Relaxed structures from a DFT study of these cases:
- the reaction C4H12NOSi* + H2 → C4H13NOSi + H* at a full inhibitor layer of bis(dimethylamino)dimethylsilane (bound by SiMe2(NMe2)2 + H* → SiC4H12N* + C2H7N; 1.4 per nm²) on Cu2O(100) with 5.6 bridging OH per nm² (a model of copper's native oxide)
- H2 adsorbed on a full inhibitor layer of bis(dimethylamino)dimethylsilane (bound by SiMe2(NMe2)2 + H* → SiC4H12N* + C2H7N; 1.4 per nm²) on Cu2O(100) with 5.6 bridging OH per nm² (a model of copper's native oxide)

They can include metastable forms and reference structures, such as a clean host or a free molecule. Learned potentials proposed many of the starting structures, and made any amorphous part.

A slab (C8Cu64H38N2O40Si2), relaxed in r2SCAN+rVV10 with the first 56 atoms held:
154
Lattice="11.9648 0 0 0 11.9648 0 0 0 27.5" pbc="T T F"
H 2.984 0.804 6.008
H 8.967 0.816 6.012
H 5.975 3.802 6.002
H 11.955 3.81 6.005
H 2.991 6.791 6.003
H 8.97 6.787 6
H 5.982 9.79 6.003
H 11.963 9.783 6.015
O 5.976 2.989 6.521
O 11.957 2.994 6.521
O 2.989 5.976 6.522
O 8.971 5.975 6.521
O 5.98 8.975 6.521
O 11.962 8.967 6.53
O 2.984 11.954 6.526
O 8.966 11.963 6.525
Cu 1.565 0.014 7.71
Cu 4.402 0.014 7.711
Cu 7.549 0.019 7.711
Cu 10.384 0.017 7.71
Cu 1.411 3.013 7.706
Cu 4.558 3.011 7.706
Cu 7.394 3.013 7.707
Cu 10.54 3.014 7.707
Cu 1.57 6.001 7.706
Cu 4.406 5.999 7.708
Cu 7.552 5.999 7.706
Cu 10.388 6.001 7.708
Cu 1.416 8.988 7.714
Cu 4.563 8.997 7.706
Cu 7.397 8.995 7.708
Cu 10.542 8.988 7.713
O 5.975 0.001 8.656
O 2.984 2.989 8.651
O 8.967 2.991 8.653
O 5.98 5.982 8.652
O 11.962 5.983 8.652
O 2.992 8.972 8.655
O 8.968 8.971 8.656
O 11.957 11.963 8.655
Cu 2.983 1.487 9.713
Cu 5.978 1.505 9.71
Cu 8.969 1.488 9.714
Cu 11.959 1.503 9.708
Cu 2.985 4.491 9.708
Cu 5.98 4.481 9.716
Cu 8.97 4.493 9.71
Cu 11.96 4.482 9.714
Cu 2.989 7.469 9.715
Cu 5.978 7.486 9.708
Cu 8.969 7.469 9.718
Cu 11.961 7.485 9.71
Cu 2.986 10.476 9.71
Cu 5.977 10.463 9.717
Cu 8.969 10.476 9.71
Cu 11.958 10.46 9.715
O 8.966 0.001 10.793
O 6.019 2.992 10.794
O 11.898 2.986 10.79
O 3.015 5.976 10.781
O 8.998 5.979 10.785
O 0.035 8.969 10.795
O 5.917 8.974 10.792
O 2.981 11.959 10.793
Cu 1.449 2.948 11.828
Cu 4.496 2.97 11.823
Cu 10.496 5.935 11.845
Cu 4.512 6.018 11.843
Cu 7.433 9.007 11.83
Cu 10.478 8.986 11.826
Cu 7.478 0.018 11.872
Cu 7.482 3.038 11.912
Cu 10.433 3.001 11.91
Cu 1.534 5.916 11.856
Cu 7.515 6.037 11.858
Cu 1.499 8.918 11.911
Cu 4.451 8.954 11.91
Cu 1.494 11.937 11.872
Cu 4.473 11.957 11.869
Cu 10.457 11.963 11.87
O 5.976 0.029 12.932
O 2.973 2.914 12.853
O 0.033 5.859 12.9
O 6.013 6.096 12.9
O 8.957 9.04 12.856
O 11.958 11.927 12.935
O 8.957 3.067 13.013
O 2.974 8.886 13.012
Cu 2.967 1.367 13.847
Cu 3.003 4.473 13.826
Cu 5.928 4.485 13.765
Cu 8.987 7.482 13.828
Cu 11.913 7.469 13.767
Cu 8.949 10.588 13.85
Cu 0.019 1.517 13.906
Cu 8.951 1.467 13.912
Cu 5.926 1.608 13.865
Cu 0.032 4.302 13.879
Cu 9.099 4.653 13.94
Cu 3.115 7.299 13.938
Cu 6.011 7.654 13.877
Cu 11.911 10.347 13.866
Cu 6 10.439 13.904
Cu 2.969 10.487 13.909
O 5.82 3.084 14.953
O 11.805 8.871 14.954
O 8.9 0.02 15.066
O 0.035 2.916 15.113
O 3.098 5.838 15.064
O 9.085 6.115 15.065
O 6.013 9.04 15.112
O 2.919 11.935 15.063
H 9.704 0.011 15.6
H 0.885 2.914 15.571
H 3.918 5.643 15.569
H 9.904 6.309 15.57
H 6.862 9.042 15.572
H 3.724 11.942 15.596
H 6.877 5.934 16.228
H 0.899 6.019 16.235
Si 5.843 3.317 16.577
H 8.237 3.937 16.631
H 2.259 8.012 16.628
Si 11.831 8.637 16.578
H 11.556 4.99 16.832
H 5.572 6.966 16.829
H 3.774 1.99 16.943
H 8.01 2.216 16.941
N 5.168 4.899 16.935
N 11.155 7.058 16.938
H 2.037 9.733 16.936
H 9.765 9.967 16.948
C 0.125 5.932 17.002
C 6.104 6.022 16.997
H 5.241 1.02 17.135
H 11.234 10.937 17.131
C 7.608 3.211 17.157
C 1.634 8.74 17.154
C 4.788 1.992 17.354
C 10.78 9.966 17.356
H 3.378 4.246 17.837
H 3.624 5.991 17.849
H 9.605 5.969 17.847
H 9.366 7.715 17.838
C 4.13 5.026 17.954
H 0.626 5.867 17.981
H 6.608 6.087 17.975
C 10.115 6.932 17.955
H 7.706 3.393 18.231
H 1.733 8.56 18.229
H 4.717 2.082 18.441
H 10.713 9.88 18.443
H 4.533 4.971 18.977
H 10.517 6.983 18.979

A slab (C8Cu64H40N2O40Si2), relaxed in r2SCAN+rVV10 with the first 56 atoms held:
156
Lattice="11.9648 0 0 0 11.9648 0 0 0 27.5" pbc="T T F"
H 2.984 0.804 6.008
H 8.967 0.816 6.012
H 5.975 3.802 6.002
H 11.955 3.81 6.005
H 2.991 6.791 6.003
H 8.97 6.787 6
H 5.982 9.79 6.003
H 11.963 9.783 6.015
O 5.976 2.989 6.521
O 11.957 2.994 6.521
O 2.989 5.976 6.522
O 8.971 5.975 6.521
O 5.98 8.975 6.521
O 11.962 8.967 6.53
O 2.984 11.954 6.526
O 8.966 11.963 6.525
Cu 1.565 0.014 7.71
Cu 4.402 0.014 7.711
Cu 7.549 0.019 7.711
Cu 10.384 0.017 7.71
Cu 1.411 3.013 7.706
Cu 4.558 3.011 7.706
Cu 7.394 3.013 7.707
Cu 10.54 3.014 7.707
Cu 1.57 6.001 7.706
Cu 4.406 5.999 7.708
Cu 7.552 5.999 7.706
Cu 10.388 6.001 7.708
Cu 1.416 8.988 7.714
Cu 4.563 8.997 7.706
Cu 7.397 8.995 7.708
Cu 10.542 8.988 7.713
O 5.975 0.001 8.656
O 2.984 2.989 8.651
O 8.967 2.991 8.653
O 5.98 5.982 8.652
O 11.962 5.983 8.652
O 2.992 8.972 8.655
O 8.968 8.971 8.656
O 11.957 11.963 8.655
Cu 2.983 1.487 9.713
Cu 5.978 1.505 9.71
Cu 8.969 1.488 9.714
Cu 11.959 1.503 9.708
Cu 2.985 4.491 9.708
Cu 5.98 4.481 9.716
Cu 8.97 4.493 9.71
Cu 11.96 4.482 9.714
Cu 2.989 7.469 9.715
Cu 5.978 7.486 9.708
Cu 8.969 7.469 9.718
Cu 11.961 7.485 9.71
Cu 2.986 10.476 9.71
Cu 5.977 10.463 9.717
Cu 8.969 10.476 9.71
Cu 11.958 10.46 9.715
O 8.974 0.001 10.793
O 6.006 2.992 10.794
O 11.895 2.986 10.789
O 3.017 5.975 10.781
O 9 5.979 10.785
O 0.03 8.969 10.795
O 5.916 8.974 10.792
O 2.986 11.959 10.792
Cu 1.442 2.948 11.832
Cu 4.485 2.969 11.827
Cu 10.498 5.939 11.845
Cu 4.513 6.018 11.844
Cu 7.432 9.01 11.83
Cu 10.474 8.987 11.828
Cu 7.483 0.017 11.869
Cu 7.473 3.037 11.907
Cu 10.427 3.001 11.905
Cu 1.536 5.919 11.856
Cu 7.516 6.036 11.858
Cu 1.494 8.918 11.911
Cu 4.449 8.95 11.909
Cu 1.501 11.932 11.875
Cu 4.478 11.957 11.868
Cu 10.464 11.959 11.871
O 5.981 0.025 12.93
O 2.963 2.914 12.86
O 0.036 5.869 12.9
O 6.014 6.095 12.901
O 8.953 9.045 12.86
O 0.001 11.919 12.937
O 8.95 3.067 13.005
O 2.97 8.884 13.009
Cu 2.999 4.473 13.831
Cu 5.929 4.484 13.766
Cu 8.975 7.483 13.828
Cu 11.904 7.476 13.771
Cu 2.978 1.365 13.85
Cu 8.947 1.468 13.908
Cu 11.953 1.515 13.898
Cu 5.933 1.604 13.862
Cu 0.007 4.313 13.877
Cu 9.087 4.655 13.931
Cu 3.114 7.3 13.94
Cu 6.018 7.653 13.879
Cu 11.896 10.346 13.877
Cu 6.003 10.436 13.904
Cu 2.989 10.483 13.908
Cu 8.952 10.591 13.855
O 5.823 3.08 14.95
O 11.784 8.871 14.965
O 8.901 0.025 15.068
O 11.928 2.919 15.098
O 3.099 5.84 15.067
O 9.068 6.113 15.061
O 6.016 9.04 15.113
O 2.96 11.929 15.065
H 9.707 0.022 15.6
H 0.783 2.904 15.607
H 3.919 5.644 15.57
H 9.887 6.305 15.569
H 6.865 9.043 15.575
H 3.779 11.938 15.577
H 0.889 6.02 16.225
H 6.869 5.944 16.251
Si 5.86 3.313 16.574
H 8.248 3.965 16.611
Si 11.798 8.63 16.588
H 2.231 8.027 16.655
H 1.382 0.751 16.837
H 11.557 4.978 16.827
H 5.547 6.957 16.845
H 8.044 2.241 16.921
N 5.168 4.885 16.939
N 11.136 7.04 16.934
H 9.712 9.933 16.95
H 3.814 1.957 16.962
C 0.118 5.925 16.995
C 6.089 6.02 17.014
H 1.993 9.745 16.968
H 5.297 1.006 17.132
C 7.632 3.23 17.14
C 1.595 8.748 17.179
H 11.167 10.918 17.154
H 1 1.067 17.396
C 4.833 1.972 17.359
C 10.724 9.94 17.365
H 3.376 4.205 17.82
H 9.602 5.932 17.847
H 3.603 5.952 17.848
H 9.34 7.674 17.839
C 4.119 4.992 17.95
H 0.622 5.864 17.972
H 6.583 6.087 17.996
C 10.1 6.901 17.954
H 7.734 3.413 18.214
H 1.688 8.564 18.253
H 4.773 2.057 18.447
H 10.65 9.844 18.451
H 4.514 4.933 18.976
H 10.504 6.957 18.977

A slab (C8Cu64H40N2O40Si2), relaxed in r2SCAN+rVV10 with the first 56 atoms held:
156
Lattice="11.9648 0 0 0 11.9648 0 0 0 27.5" pbc="T T F"
H 2.984 0.804 6.008
H 8.967 0.816 6.012
H 5.975 3.802 6.002
H 11.955 3.81 6.005
H 2.991 6.791 6.003
H 8.97 6.787 6
H 5.982 9.79 6.003
H 11.963 9.783 6.015
O 5.976 2.989 6.521
O 11.957 2.994 6.521
O 2.989 5.976 6.522
O 8.971 5.975 6.521
O 5.98 8.975 6.521
O 11.962 8.967 6.53
O 2.984 11.954 6.526
O 8.966 11.963 6.525
Cu 1.565 0.014 7.71
Cu 4.402 0.014 7.711
Cu 7.549 0.019 7.711
Cu 10.384 0.017 7.71
Cu 1.411 3.013 7.706
Cu 4.558 3.011 7.706
Cu 7.394 3.013 7.707
Cu 10.54 3.014 7.707
Cu 1.57 6.001 7.706
Cu 4.406 5.999 7.708
Cu 7.552 5.999 7.706
Cu 10.388 6.001 7.708
Cu 1.416 8.988 7.714
Cu 4.563 8.997 7.706
Cu 7.397 8.995 7.708
Cu 10.542 8.988 7.713
O 5.975 0.001 8.656
O 2.984 2.989 8.651
O 8.967 2.991 8.653
O 5.98 5.982 8.652
O 11.962 5.983 8.652
O 2.992 8.972 8.655
O 8.968 8.971 8.656
O 11.957 11.963 8.655
Cu 2.983 1.487 9.713
Cu 5.978 1.505 9.71
Cu 8.969 1.488 9.714
Cu 11.959 1.503 9.708
Cu 2.985 4.491 9.708
Cu 5.98 4.481 9.716
Cu 8.97 4.493 9.71
Cu 11.96 4.482 9.714
Cu 2.989 7.469 9.715
Cu 5.978 7.486 9.708
Cu 8.969 7.469 9.718
Cu 11.961 7.485 9.71
Cu 2.986 10.476 9.71
Cu 5.977 10.463 9.717
Cu 8.969 10.476 9.71
Cu 11.958 10.46 9.715
O 8.991 0.001 10.793
O 5.989 2.992 10.789
O 11.935 2.987 10.785
O 3.012 5.975 10.785
O 9.03 5.977 10.784
O 0.014 8.97 10.799
O 5.899 8.974 10.791
O 2.96 11.96 10.795
Cu 1.47 2.956 11.842
Cu 4.481 2.967 11.836
Cu 4.522 6.02 11.834
Cu 7.537 6.032 11.843
Cu 7.417 9.005 11.825
Cu 10.458 8.982 11.836
Cu 7.489 0.012 11.856
Cu 7.475 3.024 11.87
Cu 10.464 2.994 11.886
Cu 1.543 5.959 11.879
Cu 10.528 5.963 11.854
Cu 1.461 8.917 11.937
Cu 4.428 8.955 11.905
Cu 1.489 11.9 11.897
Cu 10.477 11.939 11.884
Cu 4.461 11.955 11.86
O 5.976 0.022 12.904
O 2.975 2.919 12.888
O 8.964 3.036 12.945
O 0.052 5.957 12.937
O 6.032 6.097 12.882
O 8.929 9.026 12.864
O 2.953 8.89 13.014
O 11.963 11.866 12.976
Cu 5.981 4.483 13.75
Cu 5.96 1.597 13.846
Cu 3.089 4.487 13.837
Cu 8.989 7.427 13.785
Cu 11.762 7.561 13.808
Cu 8.95 10.606 13.817
Cu 2.986 1.361 13.862
Cu 0.052 1.503 13.872
Cu 8.945 1.458 13.873
Cu 0.054 4.36 13.852
Cu 9.087 4.607 13.888
Cu 3.214 7.321 13.942
Cu 6.042 7.652 13.871
Cu 6.006 10.442 13.891
Cu 2.992 10.482 13.921
Cu 11.77 10.326 13.963
O 5.899 3.075 14.935
O 0.101 2.936 15.045
O 9.09 6.051 15.024
O 8.925 0.035 15.052
O 3.266 5.857 15.055
O 11.581 8.888 15.099
O 6.019 9.045 15.099
O 2.945 11.926 15.072
H 9.757 0.065 15.541
H 0.968 2.931 15.472
H 4.095 5.661 15.541
H 9.929 6.186 15.525
H 6.848 9.07 15.594
H 3.742 11.933 15.616
H 1.17 6.783 16.01
H 7.039 5.898 16.265
H 8.646 8.287 16.421
H 0.53 5.226 16.526
H 9.042 10.014 16.53
Si 5.942 3.298 16.561
H 8.347 3.873 16.599
Si 11.078 8.588 16.629
H 11.023 1.423 16.811
C 0.577 6.29 16.783
H 5.741 6.948 16.849
H 3.856 1.998 16.934
H 8.09 2.155 16.896
N 5.302 4.888 16.935
N 11.195 6.852 16.857
C 9.285 9.023 16.922
C 6.255 5.995 17.021
H 5.311 1.008 17.119
C 7.71 3.155 17.124
C 4.872 1.986 17.34
H 10.799 0.965 17.357
H 1.279 9.232 17.612
H 0.18 10.603 17.589
H 1.116 6.385 17.738
H 3.478 4.266 17.79
H 10.422 5.136 17.785
H 3.764 6.003 17.829
C 0.24 9.528 17.775
C 4.246 5.026 17.934
C 10.435 6.221 17.934
H 9.402 6.568 17.932
H 6.739 6.047 18.009
H 9.039 9.016 17.987
H 7.82 3.327 18.199
H 4.806 2.077 18.427
H 11.96 9.354 18.826
H 10.871 6.415 18.926
H 4.626 4.949 18.964

A slab (C8Cu64H38N2O40Si2), relaxed in r2SCAN+rVV10 with the first 56 atoms held:
154
Lattice="11.9648 0 0 0 11.9648 0 0 0 27.5" pbc="T T F"
H 2.984 0.804 6.008
H 8.967 0.816 6.012
H 5.975 3.802 6.002
H 11.955 3.81 6.005
H 2.991 6.791 6.003
H 8.97 6.787 6
H 5.982 9.79 6.003
H 11.963 9.783 6.015
O 5.976 2.989 6.521
O 11.957 2.994 6.521
O 2.989 5.976 6.522
O 8.971 5.975 6.521
O 5.98 8.975 6.521
O 11.962 8.967 6.53
O 2.984 11.954 6.526
O 8.966 11.963 6.525
Cu 1.565 0.014 7.71
Cu 4.402 0.014 7.711
Cu 7.549 0.019 7.711
Cu 10.384 0.017 7.71
Cu 1.411 3.013 7.706
Cu 4.558 3.011 7.706
Cu 7.394 3.013 7.707
Cu 10.54 3.014 7.707
Cu 1.57 6.001 7.706
Cu 4.406 5.999 7.708
Cu 7.552 5.999 7.706
Cu 10.388 6.001 7.708
Cu 1.416 8.988 7.714
Cu 4.563 8.997 7.706
Cu 7.397 8.995 7.708
Cu 10.542 8.988 7.713
O 5.975 0.001 8.656
O 2.984 2.989 8.651
O 8.967 2.991 8.653
O 5.98 5.982 8.652
O 11.962 5.983 8.652
O 2.992 8.972 8.655
O 8.968 8.971 8.656
O 11.957 11.963 8.655
Cu 2.983 1.487 9.713
Cu 5.978 1.505 9.71
Cu 8.969 1.488 9.714
Cu 11.959 1.503 9.708
Cu 2.985 4.491 9.708
Cu 5.98 4.481 9.716
Cu 8.97 4.493 9.71
Cu 11.96 4.482 9.714
Cu 2.989 7.469 9.715
Cu 5.978 7.486 9.708
Cu 8.969 7.469 9.718
Cu 11.961 7.485 9.71
Cu 2.986 10.476 9.71
Cu 5.977 10.463 9.717
Cu 8.969 10.476 9.71
Cu 11.958 10.46 9.715
O 8.995 0.001 10.793
O 5.985 2.991 10.788
O 11.934 2.987 10.785
O 3.011 5.975 10.784
O 9.032 5.977 10.784
O 0.014 8.97 10.8
O 5.896 8.974 10.791
O 2.966 11.959 10.794
Cu 1.467 2.958 11.845
Cu 4.478 2.969 11.838
Cu 4.52 6.022 11.833
Cu 7.537 6.036 11.843
Cu 7.413 9.007 11.825
Cu 10.454 8.987 11.834
Cu 7.494 0.013 11.86
Cu 7.473 3.021 11.865
Cu 10.459 2.994 11.881
Cu 1.542 5.961 11.879
Cu 10.53 5.963 11.854
Cu 1.461 8.917 11.938
Cu 4.426 8.955 11.907
Cu 1.495 11.906 11.896
Cu 10.483 11.942 11.882
Cu 4.465 11.955 11.861
O 5.98 0.023 12.907
O 2.973 2.921 12.89
O 8.96 3.031 12.942
O 0.053 5.96 12.94
O 6.03 6.104 12.879
O 8.926 9.035 12.863
O 2.951 8.889 13.016
O 0.006 11.874 12.975
Cu 5.997 4.489 13.745
Cu 5.974 1.6 13.844
Cu 3.086 4.489 13.839
Cu 8.984 7.431 13.778
Cu 11.752 7.565 13.806
Cu 8.965 10.616 13.815
Cu 2.985 1.365 13.865
Cu 0.027 1.505 13.883
Cu 8.974 1.456 13.876
Cu 0.038 4.363 13.856
Cu 9.08 4.605 13.881
Cu 3.215 7.32 13.943
Cu 6.039 7.65 13.88
Cu 6.015 10.444 13.895
Cu 2.991 10.482 13.922
Cu 11.77 10.333 13.959
O 5.933 3.081 14.929
O 0.049 2.941 15.049
O 9.089 6.052 15.015
O 8.989 0.038 15.064
O 3.268 5.857 15.057
O 11.566 8.896 15.093
O 6.024 9.047 15.102
O 2.944 11.928 15.071
H 9.851 0.053 15.5
H 0.898 2.932 15.511
H 4.101 5.661 15.536
H 9.928 6.184 15.513
H 6.851 9.069 15.6
H 3.74 11.934 15.617
H 1.173 6.828 16.003
H 7.053 5.918 16.254
H 8.626 8.253 16.405
H 0.557 5.259 16.509
H 8.998 9.989 16.498
Si 5.967 3.309 16.554
H 8.367 3.9 16.61
Si 11.053 8.597 16.621
C 0.59 6.322 16.774
H 5.751 6.961 16.845
H 3.88 2.011 16.919
H 8.122 2.177 16.893
N 5.32 4.899 16.921
N 11.201 6.866 16.855
C 9.252 9.004 16.9
C 6.27 6.009 17.011
H 5.333 1.017 17.093
C 7.733 3.173 17.126
C 4.895 1.994 17.326
H 1.234 9.328 17.595
H 0.071 10.646 17.601
H 1.13 6.418 17.728
H 3.505 4.265 17.786
H 10.448 5.137 17.774
H 3.776 6.006 17.814
C 0.183 9.572 17.77
C 4.266 5.033 17.923
C 10.45 6.221 17.929
H 9.413 6.557 17.931
H 6.755 6.058 17.999
H 9.003 9.005 17.965
H 7.835 3.338 18.202
H 4.83 2.073 18.413
H 11.919 9.373 18.82
H 10.885 6.414 18.921
H 4.651 4.966 18.951

A slab (C4Cu64H27NO39Si), relaxed in r2SCAN+rVV10 with the first 56 atoms held:
136
Lattice="11.9648 0 0 0 11.9648 0 0 0 27.5" pbc="T T F"
H 2.984 0.804 6.008
H 8.967 0.816 6.012
H 5.975 3.802 6.002
H 11.955 3.81 6.005
H 2.991 6.791 6.003
H 8.97 6.787 6
H 5.982 9.79 6.003
H 11.963 9.783 6.015
O 5.976 2.989 6.521
O 11.957 2.994 6.521
O 2.989 5.976 6.522
O 8.971 5.975 6.521
O 5.98 8.975 6.521
O 11.962 8.967 6.53
O 2.984 11.954 6.526
O 8.966 11.963 6.525
Cu 1.565 0.014 7.71
Cu 4.402 0.014 7.711
Cu 7.549 0.019 7.711
Cu 10.384 0.017 7.71
Cu 1.411 3.013 7.706
Cu 4.558 3.011 7.706
Cu 7.394 3.013 7.707
Cu 10.54 3.014 7.707
Cu 1.57 6.001 7.706
Cu 4.406 5.999 7.708
Cu 7.552 5.999 7.706
Cu 10.388 6.001 7.708
Cu 1.416 8.988 7.714
Cu 4.563 8.997 7.706
Cu 7.397 8.995 7.708
Cu 10.542 8.988 7.713
O 5.975 0.001 8.656
O 2.984 2.989 8.651
O 8.967 2.991 8.653
O 5.98 5.982 8.652
O 11.962 5.983 8.652
O 2.992 8.972 8.655
O 8.968 8.971 8.656
O 11.957 11.963 8.655
Cu 2.983 1.487 9.713
Cu 5.978 1.505 9.71
Cu 8.969 1.488 9.714
Cu 11.959 1.503 9.708
Cu 2.985 4.491 9.708
Cu 5.98 4.481 9.716
Cu 8.97 4.493 9.71
Cu 11.96 4.482 9.714
Cu 2.989 7.469 9.715
Cu 5.978 7.486 9.708
Cu 8.969 7.469 9.718
Cu 11.961 7.485 9.71
Cu 2.986 10.476 9.71
Cu 5.977 10.463 9.717
Cu 8.969 10.476 9.71
Cu 11.958 10.46 9.715
O 8.997 0 10.797
O 5.995 2.991 10.787
O 11.908 2.99 10.786
O 2.94 5.974 10.792
O 9.072 5.977 10.791
O 0.033 8.97 10.787
O 5.935 8.973 10.782
O 2.95 11.96 10.796
Cu 1.448 2.965 11.834
Cu 4.474 2.976 11.818
Cu 4.473 6 11.812
Cu 7.553 6.014 11.82
Cu 7.442 8.99 11.83
Cu 10.461 8.986 11.807
Cu 7.493 0.006 11.86
Cu 7.475 2.999 11.875
Cu 10.439 2.985 11.892
Cu 1.489 5.991 11.929
Cu 10.539 6.002 11.91
Cu 1.524 8.923 11.877
Cu 4.467 8.944 11.89
Cu 1.468 11.919 11.894
Cu 10.48 11.938 11.896
Cu 4.457 11.952 11.855
O 6.017 6.071 12.815
O 5.974 0.01 12.9
O 2.964 2.929 12.862
O 8.953 9.006 12.868
O 8.951 2.995 12.97
O 0.027 6.057 13.048
O 2.997 8.866 12.988
O 11.958 11.875 12.998
Cu 5.958 4.482 13.726
Cu 11.909 7.791 13.739
Cu 11.942 10.153 13.728
Cu 2.938 1.37 13.834
Cu 5.93 1.592 13.828
Cu 3 4.488 13.832
Cu 9.033 7.448 13.84
Cu 6.02 7.616 13.815
Cu 8.992 1.411 13.897
Cu 0.01 1.524 13.872
Cu 0.028 4.426 13.889
Cu 9.035 4.595 13.869
Cu 3.148 7.3 13.947
Cu 6.011 10.416 13.866
Cu 2.949 10.463 13.89
Cu 8.984 10.553 13.862
H 11.898 8.977 14.768
O 5.856 3.077 14.908
O 11.961 2.969 15.028
O 9.075 6.037 15.036
O 2.849 11.92 15.019
O 3.116 5.845 15.069
O 6.023 9 15.051
O 8.981 11.948 15.076
H 9.921 6.038 15.501
H 6.859 9 15.536
H 0.806 2.964 15.553
H 3.923 5.63 15.584
H 3.606 11.928 15.617
H 9.808 11.946 15.574
H 6.859 5.861 16.163
Si 5.829 3.26 16.54
H 8.231 3.834 16.702
H 3.719 1.981 16.831
H 5.581 6.903 16.799
H 7.966 2.105 16.918
N 5.168 4.838 16.92
H 5.159 0.959 16.976
C 6.112 5.957 16.954
C 4.73 1.93 17.245
C 7.573 3.095 17.168
H 3.412 4.185 17.886
H 3.657 5.929 17.888
H 6.645 6.021 17.915
C 4.167 4.965 17.977
H 4.658 1.964 18.334
H 7.638 3.223 18.252
H 4.607 4.911 18.984

A molecule (C4H13NOSi), relaxed in r2SCAN+rVV10:
20
C4H13NOSi
O 0.876 0.301 -2.059
Si 0.117 0.565 -0.613
C 0.847 2.017 0.297
H 0.264 2.294 1.178
H 1.873 1.828 0.619
H 0.863 2.883 -0.369
C -1.64 0.91 -1.118
H -1.695 1.76 -1.802
H -2.264 1.134 -0.25
H -2.074 0.049 -1.63
C -0.169 -2.117 -0.148
N 0.301 -0.843 0.362
C 0.421 -0.834 1.803
H -0.238 -2.089 -1.237
H 0.525 -2.923 0.121
H -1.157 -2.387 0.252
H 0.806 0.122 2.154
H 1.114 -1.617 2.136
H -0.542 -1.019 2.305
H 1.772 -0.036 -2
